Relaxed structures: P63mc PbI2(0001) [4H polytype] on R-3m KErTe2(0001)

2 cells of PbI2(0001) on 2 of KErTe2(0001), with [11-20] along [11-20]; the film is strained by −3.1% and −3.1% in the plane and +3.2% along its normal. The learned potential PET-MAD placed the film on the substrate, for up to three pairs of terminations. DFT then relaxed up to 6 Å on each side of the interface, with the rest of the substrate held and the rest of the film rigid, and the same atoms of each slab alone.

The interface (6 Er, 16 I, 6 K, 8 Pb and 12 Te atoms), relaxed in r2SCAN+rVV10:
48
Lattice="-2.2142 3.8352 0 -6.6427 -3.8352 0 0 0 67.2" pbc="T T F"
K -4.441 -0.012 7.572
Te -6.676 -1.3 9.573
Te -4.392 2.575 9.574
Er -6.66 1.267 11.303
Er -2.201 1.282 11.32
Te -4.428 0 13.04
Te 0 0 13.04
K -6.643 -1.278 15.394
K -2.214 -1.278 15.394
Te -4.428 -2.557 17.748
Te -2.214 1.278 17.748
Er -4.428 0 19.447
Er 0 0 19.447
Te -6.643 -1.278 21.147
Te -2.214 -1.278 21.147
K -4.428 -2.557 23.501
K -2.214 1.278 23.501
Te -4.428 0 25.855
Te 0 0 25.855
Er -6.658 -1.287 27.544
Er -2.198 -1.269 27.581
Te -4.468 -2.579 29.242
Te -2.175 1.301 29.271
K -4.428 0.003 31.275
I -6.72 -1.311 33.819
I -2.217 -1.271 33.872
Pb -4.486 -2.579 35.767
Pb -2.24 1.273 35.904
I -4.489 -0.023 37.757
I -0.02 -0.002 37.813
I -6.676 -1.283 41.141
I -2.248 -1.283 41.141
Pb -4.464 -0.003 43.102
Pb -0.035 -0.003 43.102
I -4.464 -2.561 45.061
I -2.25 1.274 45.061
I -6.675 -1.269 48.428
I -2.247 -1.269 48.428
Pb -4.462 -2.55 50.39
Pb -2.247 1.285 50.39
I -4.462 0.009 52.352
I -0.034 0.009 52.352
I -6.672 -1.272 55.708
I -2.243 -1.272 55.708
Pb -4.465 0.004 57.66
Pb -0.036 0.004 57.66
I -4.465 -2.555 59.62
I -2.25 1.28 59.62

The strained slab of P63mc PbI2(0001) [4H polytype] alone (16 I and 8 Pb atoms), relaxed in r2SCAN+rVV10:
24
Lattice="-2.2142 3.8352 0 -6.6427 -3.8352 0 0 0 40.32" pbc="T T F"
I -6.681 -1.283 7.288
I -2.253 -1.283 7.285
Pb -4.464 -2.561 9.248
Pb -2.251 1.274 9.247
I -4.468 -0.003 11.204
I -0.04 -0.004 11.203
I -6.682 -1.279 14.556
I -2.253 -1.28 14.556
Pb -4.469 0.001 16.517
Pb -0.041 0.001 16.517
I -4.47 -2.558 18.476
I -2.256 1.278 18.476
I -6.681 -1.265 21.843
I -2.252 -1.266 21.843
Pb -4.467 -2.546 23.805
Pb -2.253 1.289 23.805
I -4.468 0.012 25.767
I -0.039 0.012 25.767
I -6.678 -1.268 29.123
I -2.249 -1.268 29.123
Pb -4.471 0.008 31.075
Pb -0.042 0.008 31.075
I -4.47 -2.551 33.035
I -2.256 1.284 33.035
